Relaxed point defects in CdMg4Te5 (I-4)

Each is one defect in a periodic cell, named by the atoms that it adds and removes. Nearby atoms may have rearranged, and its site needn't be the most stable one. Unless it was free, the lattice is the bulk crystal's, which may come from another functional.

Ag in place of one Cd atom (AgCd4Mg20Te25, charge +3, atomic moments summing to 1.2 μB), relaxed in r2SCAN+rVV10:
50
Lattice="0 10.2055 0 -10.2055 0 0 -5.1027 5.1027 16.1357" pbc="T T T"
Mg -4.048 2.047 0.042
Mg -6.124 8.156 0.047
Te -9.193 2.002 1.586
Te -3.021 4.111 1.597
Te -7.172 6.1 1.585
Te -0.971 8.197 1.57
Te -5.089 10.211 1.597
Mg -1.023 3.052 3.237
Cd -5.093 5.102 3.249
Mg -9.152 7.122 3.243
Mg -3.039 9.21 3.208
Mg -7.119 11.179 3.223
Te -6.148 3.028 4.831
Te -10.198 5.093 4.818
Te -4.048 7.185 4.832
Te -8.155 9.17 4.818
Te -2.056 11.238 4.818
Mg -12.232 6.107 6.445
Mg -8.162 4.069 6.454
Mg -6.103 8.18 6.457
Cd -10.199 10.204 6.478
Mg -4.08 12.228 6.456
Te -3.043 4.067 8.036
Te -7.175 6.148 8.024
Te -11.238 8.133 8.086
Te -5.109 10.215 8.067
Te -9.183 12.274 8.096
Mg -11.22 3.071 9.704
Cd -5.104 5.11 9.659
Mg -9.183 7.125 9.701
Mg -3.066 9.193 9.675
Mg -7.137 11.215 9.685
Te -10.215 5.107 11.327
Te -4.074 7.169 11.298
Te -8.144 9.163 11.287
Te -12.285 11.254 11.292
Te -6.138 13.261 11.3
Mg -12.257 6.134 12.915
Mg -6.089 8.182 12.913
Cd -10.205 10.207 12.901
Mg -4.122 12.23 12.92
Mg -8.156 14.273 12.913
Te -7.119 6.135 14.523
Te -11.193 8.12 14.528
Te -5.091 10.2 14.538
Te -9.209 12.288 14.533
Te -13.311 14.287 14.552
Ag -5.119 5.131 16.108
Mg -13.236 9.155 16.101
Mg -7.143 11.237 16.094

Ag in place of one Cd atom (AgCd4Mg20Te25, atomic moments summing to 0.6 μB), relaxed in r2SCAN+rVV10:
50
Lattice="0 10.2055 0 -10.2055 0 0 -5.1027 5.1027 16.1357" pbc="T T T"
Mg -4.034 2.01 0.021
Mg -8.158 4.076 0.004
Mg -2.026 6.129 0.011
Ag -10.189 10.208 0.024
Te -9.212 2.076 1.592
Te -3.027 4.066 1.591
Te -7.175 6.153 1.581
Te -1.033 8.164 1.587
Te -5.107 10.203 1.614
Mg -7.176 1.031 3.185
Mg -11.196 3.076 3.232
Cd -5.103 5.106 3.22
Mg -9.22 7.147 3.204
Mg -3.04 9.166 3.201
Te -6.144 3.029 4.845
Te -10.202 5.116 4.842
Te -8.146 9.172 4.791
Te -2.069 11.24 4.797
Te -4.07 7.174 4.86
Mg -8.167 4.087 6.44
Mg -12.239 6.123 6.443
Mg -6.128 8.176 6.44
Cd -10.207 10.206 6.436
Mg -4.079 12.237 6.441
Te -3.029 4.065 8.038
Te -7.171 6.144 8.036
Te -11.237 8.138 8.085
Te -5.102 10.205 8.054
Te -9.169 12.273 8.083
Mg -11.213 3.069 9.687
Cd -5.101 5.103 9.676
Mg -9.184 7.138 9.682
Mg -3.065 9.192 9.663
Mg -7.135 11.217 9.668
Te -10.186 5.105 11.307
Te -4.053 7.175 11.304
Te -8.13 9.163 11.278
Te -12.269 11.239 11.262
Te -6.131 13.229 11.306
Mg -12.241 6.113 12.909
Mg -6.089 8.176 12.913
Cd -10.206 10.205 12.907
Mg -14.283 12.241 12.913
Mg -8.144 14.271 12.915
Te -7.094 6.119 14.496
Te -11.2 8.12 14.549
Te -5.094 10.208 14.522
Te -13.31 14.301 14.471
Te -9.196 12.28 14.555
Mg -11.274 13.305 16.128

Ag in place of one Cd atom (AgCd9Mg40Te50, charge -1), relaxed in r2SCAN+rVV10:
100
Lattice="10.2055 -10.2055 -6.4543 10.2055 0 12.9086 -5.1027 -15.3082 -3.2271" pbc="T T T"
Ag 5.109 -25.508 -9.67
Te 6.13 -23.463 -8.057
Mg 4.124 -22.463 -6.476
Mg 6.124 -18.385 -6.45
Mg 8.192 -14.255 -6.427
Te 7.167 -16.347 -4.871
Te 3.036 -14.274 -4.865
Te 9.178 -22.486 -4.811
Te 5.1 -20.411 -4.835
Te 1.038 -18.344 -4.809
Te 9.181 -12.252 -4.835
Te 5.109 -10.201 -4.839
Mg -1.051 -17.324 -3.251
Mg 11.184 -13.255 -3.252
Mg 7.175 -11.247 -3.262
Mg 7.141 -21.432 -3.239
Mg 3.071 -19.391 -3.232
Mg 9.184 -17.336 -3.225
Cd 5.112 -15.304 -3.229
Mg 1.01 -13.28 -3.223
Mg 3.077 -9.19 -3.236
Te 8.142 -19.377 -1.64
Te 4.071 -17.373 -1.587
Te -0.002 -15.31 -1.611
Te 10.212 -15.309 -1.612
Te 6.133 -13.235 -1.586
Te 2.066 -11.241 -1.639
Te 12.277 -11.242 -1.645
Te -2.064 -9.167 -1.644
Te 8.137 -9.172 -1.645
Te 4.066 -7.169 -1.588
Cd 10.21 -20.421 0.002
Mg 6.128 -18.374 0.003
Mg 2.03 -16.323 -0.008
Mg 12.238 -16.331 -0.003
Mg -2.069 -14.268 -0.032
Mg 8.172 -14.289 -0.012
Mg 4.082 -12.241 0.006
Mg 14.285 -12.236 -0.001
Cd -0.009 -10.211 0.001
Cd 10.208 -10.206 -0.018
Mg 6.129 -8.173 -0.005
Mg 2.032 -6.109 -0.006
Te 13.268 -24.492 1.612
Te 11.241 -18.346 1.641
Te 7.174 -16.341 1.591
Te 3.039 -14.276 1.594
Te 13.244 -14.277 1.589
Te 9.173 -12.273 1.635
Te 5.107 -10.203 1.613
Te 15.312 -10.214 1.611
Te 1.035 -8.135 1.634
Te 11.244 -8.139 1.635
Te 7.173 -6.139 1.591
Te 3.034 -4.062 1.591
Mg 13.279 -19.408 3.224
Mg 9.188 -17.344 3.241
Cd 5.107 -15.309 3.247
Cd 15.314 -15.304 3.239
Mg 1.023 -13.274 3.241
Mg 11.228 -13.274 3.231
Mg 7.137 -11.234 3.228
Mg 3.066 -9.186 3.221
Mg 13.284 -9.186 3.22
Mg 9.191 -7.139 3.23
Cd 5.095 -5.099 3.221
Mg 17.364 -11.185 3.254
Te 12.275 -21.454 4.82
Te 8.135 -19.38 4.817
Te 10.211 -15.302 4.838
Te 2.078 -11.236 4.817
Te 12.28 -11.239 4.818
Te 8.143 -9.173 4.815
Te 10.208 -5.1 4.839
Te 14.271 -17.38 4.865
Te 6.142 -13.238 4.874
Te 16.351 -13.239 4.865
Te 4.071 -7.172 4.866
Te 14.272 -7.172 4.87
Te 6.142 -3.036 4.865
Cd 10.213 -20.408 6.45
Mg 16.367 -8.191 6.428
Mg 12.236 -16.331 6.452
Mg 8.155 -14.334 6.481
Mg 4.066 -12.28 6.493
Mg 14.304 -12.237 6.462
Cd 10.206 -10.218 6.463
Mg 6.123 -8.181 6.465
Mg 12.244 -6.122 6.451
Mg 8.176 -4.077 6.457
Te 7.171 -6.139 8.043
Te 7.15 -16.331 8.07
Te 9.165 -12.278 8.091
Te 5.109 -10.21 8.067
Te 11.241 -8.139 8.092
Te 9.173 -2.071 8.101
Mg 7.122 -11.26 9.709
Mg 9.192 -7.129 9.693
Mg 11.25 -3.028 9.719
Te 10.206 -5.094 11.293
